Relaxed point defects in TaZn2Cu3O6 (C2/m)

Each is one defect in a periodic cell, named by the atoms that it adds and removes. Nearby atoms may have rearranged, and its site needn't be the most stable one. Unless it was free, the lattice is the bulk crystal's, which may come from another functional.

Ta in place of one O atom (Cu24O47Ta9Zn16, charge +4, atomic moments summing to 0.8 μB), loosely relaxed in r2SCAN:
96
Lattice="10.709 0 -0.0002 -1.7891 9.2521 5.7826 -1.7891 -9.2521 5.7826" pbc="T T T"
O 9.824 -1.444 1.006
O 6.976 0.001 0.995
O 9.825 1.445 1.006
O 4.467 -1.291 1.335
O 4.465 1.289 1.335
Cu 1.428 -0.002 2.226
Ta 4.021 -0.001 2.842
Cu 7.091 0.001 2.833
Cu 9.774 -4.63 2.906
Cu 7.263 -3.198 2.858
Cu 1.679 -3.136 2.935
Cu 4.953 -2.468 2.882
Cu -0.757 -1.455 2.853
Cu -0.756 1.456 2.852
Cu 4.954 2.465 2.88
Cu 1.678 3.139 2.935
Cu 7.263 3.198 2.858
Cu 9.775 4.629 2.905
O 2.383 -0.002 4.079
O 4.52 -1.359 4.456
O 4.518 1.36 4.456
O 7.032 -6.1 4.654
O -0.862 -4.653 4.742
O 4.515 -4.619 4.689
O 7.151 -3.156 4.688
O -0.827 -1.465 4.705
O 7.298 0 4.662
O -0.827 1.464 4.704
O 7.15 3.155 4.688
O 4.515 4.618 4.69
O -0.863 4.652 4.742
O 7.032 6.099 4.654
O 1.726 -6.2 4.809
O 1.707 -3.171 4.768
O 1.706 3.169 4.768
O 1.725 6.2 4.809
Ta 0.848 -4.701 5.715
Ta 6.268 -4.617 5.695
Ta -1.746 0 5.684
Ta 3.547 0 5.717
Ta 6.268 4.618 5.695
Ta 0.847 4.7 5.714
Zn 8.889 -6.175 5.848
Zn 3.549 -6.105 5.765
Zn 3.534 -3.128 5.79
Zn 6.301 -1.539 5.763
Zn 6.3 1.539 5.763
Zn 3.535 3.127 5.789
Zn 3.548 6.104 5.767
Zn 8.889 6.175 5.849
Zn 6.191 -7.675 5.873
Zn -1.776 -3.092 5.86
Zn -1.777 3.092 5.86
Zn 6.19 7.676 5.872
Zn 0.798 -1.655 5.968
Zn 0.798 1.655 5.968
Zn 0.688 -7.87 6.104
Zn 0.689 7.867 6.102
O 5.356 -3.104 6.742
O 2.686 -1.435 6.713
O 5.246 0.001 6.701
O 2.687 1.436 6.713
O 5.356 3.105 6.742
O 5.357 -6.064 6.811
O 2.551 -4.626 6.845
O 8.14 -1.449 6.823
O 8.14 1.45 6.823
O 2.55 4.625 6.844
O 5.358 6.065 6.811
O 0.014 -6.112 6.89
O 7.863 -4.643 6.859
O 0.016 -3.26 6.914
O -0.026 0 6.866
O 0.016 3.26 6.914
O 7.862 4.644 6.859
O 0.014 6.111 6.89
Cu 5.293 -3.061 8.592
Cu 2.609 -1.516 8.601
Cu 5.218 0 8.562
Cu 2.608 1.516 8.601
Cu 5.292 3.061 8.592
Cu 2.615 -4.472 8.655
Cu -0.05 -3.108 8.746
Cu -2.586 -1.467 8.673
Cu -0.067 0 8.74
Cu -2.584 1.467 8.672
Cu -0.049 3.108 8.746
Cu 2.614 4.47 8.654
O 5.278 0 10.411
O -2.718 -1.45 10.524
O 2.512 -1.524 10.473
O -2.717 1.449 10.524
O 2.512 1.523 10.472
O -0.018 0 10.626
Ta 6.972 0 11.328
Ta 1.77 0 11.365

Ta in place of one O atom (Cu24O47Ta9Zn16, charge +6, atomic moments summing to 0.7 μB), loosely relaxed in r2SCAN:
96
Lattice="10.709 0 -0.0002 -1.7891 9.2521 5.7826 -1.7891 -9.2521 5.7826" pbc="T T T"
O 9.881 -1.411 1.048
O 7.031 -0.015 1.013
O 9.815 1.41 1.048
O 1.986 0.049 1.325
O 4.54 -0.928 1.399
Cu 7.271 -3.348 2.835
Cu 1.862 -3.008 2.82
Ta 3.26 -0.319 2.783
Cu 1.696 3.093 2.846
Cu 7.17 3.144 2.838
Cu 4.491 -4.436 2.856
Cu 5.378 -1.99 2.945
Cu 9.774 -1.505 2.881
Cu 7.22 -0.034 2.869
Cu 0.786 0.319 2.899
Cu 9.573 1.635 2.875
O 4.089 0.965 4.062
Cu 4.061 2.794 4.149
O 4.21 -1.477 4.432
O 1.835 -0.094 4.526
O 1.692 -3.24 4.628
O 4.669 4.527 4.562
O -0.784 -4.673 4.694
O 4.642 -4.551 4.652
O 7.142 -3.205 4.664
O -0.94 -1.47 4.711
O 7.276 -0.005 4.711
O -0.964 1.486 4.712
O 1.655 3.148 4.666
O 7.143 3.096 4.674
O -0.839 4.682 4.74
O 1.804 6.131 4.722
O 7.096 6.157 4.682
O 1.748 -6.217 4.763
O 7.092 -6.089 4.756
Zn 3.589 -6.025 5.525
Zn 3.561 -3.095 5.607
Ta 6.393 4.622 5.629
Zn 3.621 5.898 5.554
Zn 0.813 7.683 5.628
Zn 0.797 -7.716 5.719
Zn -1.766 -3.099 5.715
Zn 0.881 -1.591 5.663
Zn 6.345 -1.538 5.694
Zn 0.872 1.557 5.714
Ta 0.869 4.585 5.694
Zn 6.191 -7.632 5.818
Zn -1.794 -6.147 5.81
Ta 0.871 -4.617 5.787
Ta 3.533 -0.036 5.766
Zn 6.414 1.538 5.801
Zn -1.725 3.079 5.827
Ta 6.273 -4.59 5.861
Ta -1.722 -0.02 5.852
Zn -1.731 6.205 5.889
Zn 6.252 7.603 6.041
O 5.251 0.083 6.635
O 2.646 -4.621 6.709
O 2.723 -1.505 6.708
O 0.05 -6.142 6.815
O 5.304 -6.063 6.79
O 0.068 -3.174 6.837
O 5.416 -3.03 6.756
O -0.011 0.015 6.845
O 2.684 1.408 6.816
O 7.952 4.642 6.818
O 2.596 4.699 6.819
O 5.348 5.966 6.77
O 0.113 6.166 6.778
O 7.962 -4.592 6.859
O 8.101 -1.461 6.85
O 8.16 1.479 6.872
Zn 3.656 3.095 6.9
O 5.565 3.112 6.852
O 0.121 3.216 6.887
Cu 2.877 -4.504 8.504
Cu 5.301 0.007 8.506
Cu 5.351 -3.003 8.609
Cu 2.672 -1.602 8.563
Cu 7.993 -4.571 8.69
Cu 0.024 -3.091 8.665
Cu 7.999 -1.486 8.678
Cu 0.075 0.036 8.713
Cu 2.454 1.336 8.689
Cu -2.64 1.52 8.7
Cu 0.009 3.014 8.706
Cu 5.572 3.114 8.72
Cu 8.014 4.567 8.654
O 2.593 -1.654 10.435
O 5.288 0.018 10.359
O -2.76 -1.402 10.523
O -2.75 1.439 10.54
O 0.083 -0.003 10.622
O 2.497 1.465 10.565
Ta 1.904 -0.19 11.348
Ta 6.885 0.027 11.335

Ta in place of one O atom (Cu24O47Ta9Zn16, charge -2, atomic moments summing to 0.8 μB), loosely relaxed in r2SCAN:
96
Lattice="10.709 0 -0.0002 -1.7891 9.2521 5.7826 -1.7891 -9.2521 5.7826" pbc="T T T"
O 10.005 -1.462 0.971
O 7.273 -0.056 0.969
O 10.049 1.479 1.005
O 4.371 -1.478 1.065
O 1.775 -0.154 1.102
Ta 3.596 0.541 1.727
Cu 6.198 0.409 2.69
Cu 4.373 -4.521 2.828
Cu 1.818 -3.089 2.848
Cu -0.767 -1.558 2.784
Cu -0.743 1.546 2.828
Cu 2.326 2.519 2.821
Cu 9.806 -4.584 2.892
Cu 7.071 -3.158 2.95
Cu 4.502 -1.68 2.923
Cu 4.38 4.657 2.931
Cu 1.381 -0.016 2.984
Cu 7.1 3.054 2.969
Cu 4.621 2.138 3.365
O 7.174 0.053 4.445
O 1.573 -5.843 4.514
O 4.573 -4.522 4.624
O -1.02 -1.481 4.577
O -0.973 1.514 4.634
O -0.86 4.661 4.649
O 1.789 6.021 4.579
O -0.9 -4.57 4.718
O 1.704 -3.062 4.7
O 1.701 3.095 4.692
O 7.108 -6.125 4.82
O 7.026 -3.139 4.766
O 4.363 -1.488 4.759
O 1.89 -0.046 4.778
O 7.083 3.142 4.799
O 4.565 4.593 4.774
O 7.112 6.1 4.764
O 4.446 7.605 4.862
O 4.464 1.478 5.134
Zn 1.375 -7.648 5.173
Ta 8.758 -0.004 5.481
Zn 0.983 7.623 5.528
Ta 0.881 4.589 5.568
Zn 3.481 -3.131 5.739
Zn 0.809 -1.522 5.694
Ta 3.754 -9.168 5.755
Zn 6.315 -7.72 5.809
Ta 6.075 -4.656 5.776
Ta 0.835 -4.635 5.821
Zn 8.847 -3.081 5.768
Zn 6.192 -1.582 5.767
Zn 0.833 1.519 5.829
Zn 8.897 3.077 5.794
Ta 6.236 4.628 5.802
Zn -1.723 6.157 5.84
Zn 6.332 7.668 5.85
Zn -1.778 -6.066 5.865
Ta 3.498 -0.078 5.891
Zn 3.571 6.15 5.879
Zn 3.514 3.061 5.981
Zn 6.223 1.525 6.08
O -0.013 -3.025 6.732
O 8.028 -1.397 6.73
O -0.191 -0.012 6.661
O 0.002 3.166 6.726
O 2.549 -4.6 6.837
O 7.848 -4.561 6.816
O 8.073 1.425 6.789
O 2.556 4.636 6.782
O 7.976 4.631 6.845
O 0.111 6.038 6.783
Zn 3.294 -6.574 6.91
O 5.382 -6.109 6.905
O 5.307 -3.213 6.886
O 5.302 -0.151 6.892
O 2.602 1.43 6.921
O 5.437 6.067 6.927
O -0.077 -5.833 6.957
O 2.755 -1.492 7.001
O 5.425 3.222 6.974
Cu 0.037 -0.195 8.462
Cu -0.078 3.327 8.519
Cu 7.868 -4.552 8.626
Cu 0.064 -2.997 8.554
Cu -2.648 -1.461 8.569
Cu -2.515 1.438 8.627
Cu 5.297 -3.082 8.712
Cu 5.446 -0.165 8.693
Cu 2.652 1.557 8.726
Cu 2.682 -1.697 8.81
Cu 5.364 3.169 8.785
O 0.304 -0.205 10.261
O -2.621 -1.48 10.414
O 5.584 0.031 10.486
O -2.437 1.421 10.468
O 2.695 1.539 10.528
Ta -3.428 0.039 11.443

Ta in place of one O atom (Cu24O47Ta9Zn16, charge -4, atomic moments summing to 0.8 μB), loosely relaxed in r2SCAN:
96
Lattice="10.709 0 -0.0002 -1.7891 9.2521 5.7826 -1.7891 -9.2521 5.7826" pbc="T T T"
Ta 0.156 0.009 0.05
O 4.32 -1.511 1.008
O 9.937 -1.526 0.982
O 7.304 -0.037 0.964
O 10.002 1.506 1.023
O 1.756 -0.268 1.123
Ta 3.68 0.491 1.753
Cu 6.169 0.333 2.709
Cu 4.398 -4.478 2.826
Cu 1.81 -3.117 2.833
Cu -0.779 -1.537 2.798
Cu 2.345 2.498 2.777
Cu 9.818 -4.545 2.863
Cu 7.065 -3.117 2.944
Cu 4.593 -1.705 2.905
Cu -0.754 1.573 2.852
Cu 4.367 4.591 2.914
Cu 1.393 0.184 2.996
Cu 7.055 2.98 2.969
Cu 4.657 2.131 3.388
O 1.515 -5.877 4.508
O 1.762 6.017 4.548
O 4.593 -4.514 4.622
O -1.028 -1.445 4.588
O 7.153 0.051 4.574
O -0.852 4.635 4.623
O -0.9 -4.535 4.683
O 1.713 -3.052 4.675
O -1.011 1.533 4.66
O 1.736 3.11 4.721
O 7.112 6.079 4.737
O 7.126 -6.114 4.795
O 7.045 -3.123 4.759
O 4.342 -1.497 4.764
O 1.898 -0.042 4.806
O 7.078 3.129 4.813
O 4.562 4.613 4.766
O 4.453 7.59 4.848
O 4.424 1.479 5.159
Zn 1.307 -7.651 5.306
Zn 0.986 7.677 5.434
Ta 8.791 0.006 5.563
Ta 0.872 4.609 5.568
Zn 6.326 -7.741 5.746
Zn 3.492 -3.13 5.74
Zn 6.213 -1.557 5.716
Zn 0.827 -1.504 5.672
Ta 3.753 -9.161 5.764
Zn -1.745 -6.098 5.788
Ta 6.09 -4.663 5.791
Ta 0.84 -4.618 5.791
Zn 8.855 -3.078 5.768
Zn 0.856 1.538 5.787
Zn 8.886 3.083 5.828
Ta 6.219 4.636 5.79
Zn -1.723 6.161 5.779
Zn 6.314 7.7 5.772
Ta 3.519 -0.095 5.906
Zn 3.558 6.167 5.877
Zn 6.234 1.507 6.022
Zn 3.5 3.056 5.996
O 0.003 -2.982 6.701
O -0.169 0.016 6.669
O 0.006 3.155 6.717
O 2.548 -4.599 6.805
O 7.869 -4.562 6.79
O 8.053 -1.415 6.77
O 2.563 4.648 6.78
O 7.984 4.647 6.821
O 0.089 5.989 6.783
Zn 3.272 -6.607 6.926
O 5.42 -6.091 6.903
O 5.327 -3.193 6.866
O 5.311 -0.159 6.906
O 2.59 1.411 6.939
O 8.068 1.434 6.853
O 5.436 6.059 6.924
O -0.131 -5.711 6.964
O 2.743 -1.522 6.998
O 5.427 3.211 6.956
Cu 0.086 -2.977 8.526
Cu 0.104 -0.172 8.454
Cu -0.127 3.295 8.512
Cu 7.888 -4.58 8.599
Cu 8.001 -1.496 8.599
Cu 5.322 -3.069 8.691
Cu 5.5 -0.173 8.705
Cu -2.567 1.444 8.694
Cu 2.654 1.514 8.738
Cu 2.642 -1.707 8.803
Cu 5.381 3.164 8.764
O 0.317 -0.169 10.239
O -2.653 -1.493 10.434
O 5.622 -0.006 10.499
O -2.509 1.416 10.538
O 2.722 1.556 10.531

Ta in place of one Cu atom (Cu23O48Ta9Zn16, charge +4), loosely relaxed in r2SCAN:
96
Lattice="10.709 0 -0.0002 -1.7891 9.2521 5.7826 -1.7891 -9.2521 5.7826" pbc="T T T"
Ta -0.001 0.041 0.173
O 4.43 -1.532 1.034
O 6.986 -0.023 1.038
O 9.804 -1.438 1.084
O 1.741 -0.059 1.079
O 4.433 1.419 1.056
O 10.077 1.503 1.47
Cu 1.664 -3.184 2.779
Cu 1.823 3.032 2.845
Cu -0.894 -4.492 2.89
Cu -0.894 -1.64 2.892
Cu 4.46 -1.516 2.891
Cu 1.953 -0.092 2.905
Cu 6.967 -0.084 2.875
Cu 4.461 1.393 2.891
Ta -0.889 2.789 2.893
Cu 7.096 3.029 2.935
Cu 7.256 -3.185 3.003
O -1.156 1.505 4.32
O -0.569 4.174 4.293
O 1.741 -3.184 4.634
O 1.68 -6.104 4.675
O 4.572 -4.706 4.749
O -0.841 -4.562 4.731
O 4.49 -1.533 4.748
O -0.884 -1.437 4.699
O 7.181 -0.056 4.701
O 1.934 -0.026 4.741
O 4.487 1.417 4.725
O 1.836 3.053 4.672
O 4.58 4.635 4.72
O 1.689 6.031 4.66
O 7.118 -6.156 4.823
O 7.133 3.173 4.753
O 7.094 6.121 4.762
O 7.213 -3.305 4.877
Zn 8.983 -6.145 5.525
Ta 8.919 0.039 5.616
Zn 6.083 -7.738 5.697
Ta 0.928 -4.606 5.711
Zn 3.642 3.024 5.73
Ta 0.947 4.573 5.747
Zn 0.861 7.692 5.665
Zn 0.865 -7.731 5.756
Zn 3.489 -6.23 5.83
Ta 6.185 -4.68 5.818
Zn 3.566 -3.095 5.752
Zn -1.712 -2.981 5.769
Zn 0.925 -1.519 5.792
Ta 3.64 -0.055 5.807
Zn 6.266 1.522 5.808
Zn 3.565 6.157 5.81
Zn 8.845 6.273 5.793
Zn 6.207 7.733 5.771
Ta 3.489 9.196 5.761
Zn 6.27 -1.56 5.893
Zn 1.045 1.515 5.854
Ta 6.202 4.647 5.854
Zn -1.85 3.106 6.038
O -0.126 0.122 6.722
O 0.015 3.097 6.741
O -0.081 5.948 6.688
O -0.002 -6.078 6.81
O 2.552 -4.616 6.842
O 0.037 -3.13 6.801
O 2.74 -1.516 6.843
O 8.111 -1.399 6.82
O 8.107 1.432 6.821
O 2.56 4.546 6.816
O 7.974 4.69 6.831
O 5.294 -6.201 6.89
O 5.444 -3.22 6.903
O 5.281 -0.017 6.927
O 2.817 1.448 6.855
O 5.45 3.148 6.89
O 5.389 6.069 6.93
O 7.698 -5.081 7.272
Cu -0.053 -3.064 8.622
Cu -0.06 0.113 8.582
Cu -0.013 3.04 8.612
Cu 2.671 -4.563 8.672
Cu -2.68 -3.655 8.671
Cu 5.397 -3.062 8.724
Cu 2.671 -1.603 8.674
Cu -2.685 -1.299 8.675
Cu -2.684 1.456 8.675
Cu 2.668 1.544 8.672
Cu 5.355 3.043 8.735
Cu 2.671 4.471 8.674
Cu 5.407 0.111 8.765
O 0.062 -0.016 10.42
O 2.602 -1.515 10.506
O -2.77 -1.4 10.529
O -2.766 1.43 10.529
O 2.521 1.446 10.489
O 5.47 0.119 10.625

Ta in place of one Cu atom (Cu23O48Ta9Zn16, charge +3, atomic moments summing to 0.8 μB), loosely relaxed in r2SCAN:
96
Lattice="10.709 0 -0.0002 -1.7891 9.2521 5.7826 -1.7891 -9.2521 5.7826" pbc="T T T"
Ta -0.011 0.04 0.166
O 4.431 -1.526 1.035
O 6.987 -0.018 1.042
O 9.805 -1.444 1.084
O 1.735 -0.058 1.074
O 4.438 1.42 1.053
O 10.044 1.478 1.435
Cu 1.672 -3.185 2.778
Cu 1.852 3.007 2.841
Cu -0.894 -4.484 2.89
Cu -0.894 -1.66 2.892
Cu 4.46 -1.517 2.891
Cu 1.953 -0.068 2.9
Cu 6.967 -0.063 2.88
Cu 4.46 1.418 2.891
Ta -0.894 2.758 2.892
Cu 7.067 3.005 2.941
Cu 7.247 -3.186 3.003
O -0.598 4.171 4.318
O -1.123 1.479 4.35
O 1.743 -3.185 4.632
O 1.709 -6.096 4.665
O 4.584 -4.678 4.741
O -0.835 -4.561 4.729
O 4.488 -1.526 4.746
O -0.886 -1.444 4.699
O 7.188 -0.057 4.706
O 1.934 -0.02 4.738
O 4.482 1.418 4.729
O 1.866 3.074 4.699
O 4.569 4.649 4.725
O 1.683 6.047 4.657
O 7.116 -6.153 4.82
O 7.092 3.165 4.787
O 7.092 6.121 4.767
O 7.207 -3.306 4.876
Zn 8.982 -6.139 5.537
Ta 8.93 0.039 5.62
Zn 0.869 -7.733 5.744
Zn 6.095 -7.729 5.72
Ta 0.932 -4.618 5.728
Zn 3.568 -3.095 5.742
Ta 0.949 4.564 5.72
Zn 0.852 7.686 5.677
Zn 3.496 -6.224 5.808
Ta 6.182 -4.689 5.848
Zn -1.717 -2.99 5.762
Zn 0.932 -1.529 5.776
Ta 3.639 -0.049 5.801
Zn 1.034 1.522 5.838
Zn 6.263 1.52 5.82
Zn 3.636 3.028 5.754
Ta 6.2 4.635 5.837
Zn 3.563 6.157 5.821
Zn 8.848 6.263 5.8
Zn 6.199 7.724 5.786
Ta 3.492 9.203 5.766
Zn 6.279 -1.566 5.878
Zn -1.85 3.113 6.026
O -0.114 0.111 6.727
O 0.015 3.099 6.744
O -0.076 5.948 6.688
O 0.038 -6.087 6.778
O 2.563 -4.602 6.839
O 0.038 -3.131 6.796
O 2.741 -1.513 6.839
O 8.115 -1.407 6.822
O 8.113 1.433 6.823
O 2.548 4.575 6.824
O 7.967 4.692 6.834
O 5.264 -6.179 6.865
O 5.45 -3.203 6.906
O 5.284 -0.019 6.921
O 2.806 1.438 6.857
O 5.422 3.157 6.9
O 5.388 6.069 6.932
O 7.728 -5.083 7.248
Cu -0.054 -3.071 8.618
Cu -0.05 0.105 8.585
Cu 0.003 3.055 8.607
Cu 2.671 -4.566 8.673
Cu -2.68 -3.676 8.672
Cu 5.398 -3.068 8.727
Cu 2.671 -1.601 8.674
Cu -2.685 -1.314 8.674
Cu -2.684 1.453 8.674
Cu 2.669 1.533 8.672
Cu 5.341 3.057 8.74
Cu 2.672 4.52 8.674
Cu 5.398 0.103 8.761
O 0.06 -0.019 10.425
O 2.6 -1.513 10.509
O -2.775 -1.408 10.525
O -2.771 1.432 10.526
O 2.533 1.438 10.488
O 5.458 0.11 10.62

Ta in place of one Zn atom (Cu24O48Ta9Zn15, charge +3), loosely relaxed in r2SCAN:
96
Lattice="10.709 0 -0.0002 -1.7891 9.2521 5.7826 -1.7891 -9.2521 5.7826" pbc="T T T"
O 7.064 -0.037 1.048
O 1.691 0.079 1.01
O 9.968 1.576 1.047
O 4.521 -1.472 1.085
O 9.868 -1.45 1.101
O 4.542 1.473 1.056
Cu 1.768 -3.062 2.833
Cu 7.173 -3.141 2.908
Cu 4.467 -1.55 2.917
Cu 9.798 -1.542 2.924
Cu 7.143 0.001 2.881
Cu 1.788 0.072 2.859
Cu 4.48 1.525 2.884
Cu -0.835 1.559 2.896
Cu 1.773 3.11 2.895
Cu 7.212 3.062 2.864
Cu -0.891 4.586 2.891
Cu 4.469 4.622 2.89
O 7.21 -6.07 4.734
O -0.846 -4.733 4.733
O 4.533 -4.633 4.731
O 1.698 -3.175 4.661
O -0.913 -1.463 4.746
O 1.892 0.011 4.694
O 7.241 0.02 4.706
O -0.928 1.474 4.719
O 4.413 1.461 4.711
O 1.742 3.153 4.726
O 7.093 3.177 4.695
O -0.797 4.608 4.715
O 4.558 4.629 4.715
O 1.744 6.078 4.709
O 1.646 -6.132 4.765
O 7.132 -3.214 4.754
O 4.451 -1.492 4.755
O 7.113 6.139 4.776
Zn 0.975 -7.765 5.793
Zn 6.155 -7.759 5.753
Zn 3.566 -6.22 5.771
Ta 8.921 -6.172 5.76
Ta 0.999 -4.551 5.78
Ta 6.136 -4.547 5.807
Zn -1.788 -2.991 5.781
Zn 3.566 -3.017 5.768
Zn 0.879 -1.475 5.784
Zn 6.254 -1.475 5.765
Ta -1.787 0.046 5.779
Ta 3.566 0.035 5.782
Zn 0.894 1.548 5.795
Zn 6.235 1.547 5.76
Zn -1.787 3.091 5.776
Zn 3.566 3.091 5.777
Ta 0.899 4.608 5.783
Ta 6.233 4.608 5.784
Zn -1.788 6.091 5.778
Zn 3.568 6.147 5.777
Zn 0.928 7.677 5.778
Zn 6.205 7.681 5.785
Ta -1.791 9.106 5.79
Ta 3.568 9.197 5.785
O -0.086 -6.064 6.823
O 5.486 -6.136 6.798
O 7.985 -4.741 6.821
O 2.612 -4.631 6.833
O -0.001 -3.204 6.81
O 2.684 -1.495 6.802
O 8.042 -1.461 6.813
O 2.716 1.464 6.845
O 8.059 1.478 6.832
O 5.389 3.151 6.834
O 2.575 4.628 6.847
O 7.931 4.606 6.842
O 0.017 6.135 6.788
O 5.43 -3.162 6.906
O -0.108 0.02 6.852
O 5.241 0.012 6.865
O 0.038 3.175 6.866
O 5.387 6.079 6.854
Cu -2.668 -1.535 8.636
Cu 2.667 -1.549 8.642
Cu -0.039 -3.135 8.656
Cu 5.36 -3.051 8.732
Cu -0.007 -0.001 8.678
Cu 5.352 0.075 8.699
Cu 2.645 1.522 8.672
Cu 7.97 1.56 8.654
Cu -0.08 3.063 8.698
Cu 5.356 3.11 8.664
Cu -2.682 4.592 8.664
Cu 2.668 4.621 8.672
O 2.615 -1.469 10.475
O -2.736 -1.446 10.46
O 0.075 -0.043 10.511
O 5.449 0.085 10.548
O 2.588 1.47 10.499
O -2.821 1.565 10.505

Ta in place of one Zn atom (Cu24O48Ta9Zn15, charge +2, atomic moments summing to 0.8 μB), loosely relaxed in r2SCAN:
96
Lattice="10.709 0 -0.0002 -1.7891 9.2521 5.7826 -1.7891 -9.2521 5.7826" pbc="T T T"
O 1.678 0.065 1.024
O 4.538 1.494 1.025
O 9.938 1.577 1.04
O 4.515 -1.473 1.067
O 9.874 -1.427 1.069
O 7.033 -0.047 1.053
Cu 4.486 -4.65 2.935
Cu 1.761 -3.071 2.879
Cu 7.205 -3.122 2.891
Cu 4.475 -1.528 2.898
Cu 9.8 -1.502 2.897
Cu 7.126 -0.021 2.886
Cu 1.783 0.056 2.865
Cu 4.482 1.519 2.854
Cu -0.846 1.559 2.89
Cu 1.728 3.149 2.902
Cu 7.226 3.055 2.856
Cu 4.449 4.632 2.913
Cu -0.835 4.7 2.987
O 7.159 -6.147 4.626
O 1.681 -3.202 4.703
O 7.18 -3.236 4.729
O 4.452 -1.473 4.729
O -0.909 -1.438 4.722
O 1.879 0.012 4.699
O 7.23 -0.006 4.716
O 4.405 1.45 4.679
O -0.939 1.479 4.716
O 1.724 3.18 4.737
O 7.105 3.182 4.681
O 4.53 4.648 4.732
O 1.734 6.067 4.733
O 7.117 6.121 4.742
O 1.654 -6.1 4.757
O -0.87 -4.723 4.759
O 4.52 -4.621 4.773
O -0.813 4.633 4.806
Zn 3.585 -6.192 5.728
Zn 6.236 1.537 5.713
Zn 3.569 3.088 5.742
Ta -1.766 9.153 5.737
Zn 6.148 -7.786 5.762
Zn 0.93 -7.726 5.785
Ta 8.825 -6.111 5.777
Ta 0.983 -4.584 5.85
Ta 6.255 -4.619 5.793
Zn 3.625 -3.052 5.783
Zn -1.765 -2.973 5.762
Zn 0.896 -1.498 5.761
Zn 6.249 -1.53 5.795
Ta -1.786 0.045 5.787
Ta 3.578 0.015 5.77
Zn 0.893 1.542 5.779
Zn -1.785 3.097 5.793
Ta 6.247 4.614 5.757
Zn -1.798 6.121 5.83
Zn 3.569 6.157 5.794
Zn 0.921 7.685 5.786
Zn 6.214 7.685 5.769
Ta 3.553 9.217 5.763
Ta 0.911 4.617 5.852
O 5.505 -6.17 6.797
O -0.075 -6.082 6.83
O -0.009 -3.176 6.822
O 2.705 -1.505 6.794
O 8.056 -1.459 6.815
O -0.106 0.004 6.849
O 2.724 1.474 6.814
O 8.06 1.485 6.831
O 5.392 3.129 6.767
O 5.401 6.087 6.837
O 0.026 6.15 6.835
O 8.008 -4.665 6.944
O 2.602 -4.649 6.869
O 5.436 -3.158 6.858
O 5.242 0.016 6.852
O 0.04 3.148 6.876
O 2.581 4.625 6.891
O 7.902 4.613 6.871
Cu -2.67 -1.581 8.639
Cu 2.662 -1.544 8.633
Cu 2.681 1.54 8.644
Cu 5.315 2.964 8.581
Cu -0.064 -3.148 8.674
Cu 5.435 -3.089 8.692
Cu -0.008 -0.002 8.677
Cu 5.356 0.106 8.685
Cu 7.923 1.578 8.658
Cu -0.061 3.069 8.704
Cu 8.015 4.584 8.692
O -2.72 -1.451 10.463
O 2.611 -1.46 10.465
O 0.048 -0.025 10.512
O 5.425 0.059 10.54
O 2.59 1.457 10.472
O -2.813 1.563 10.512
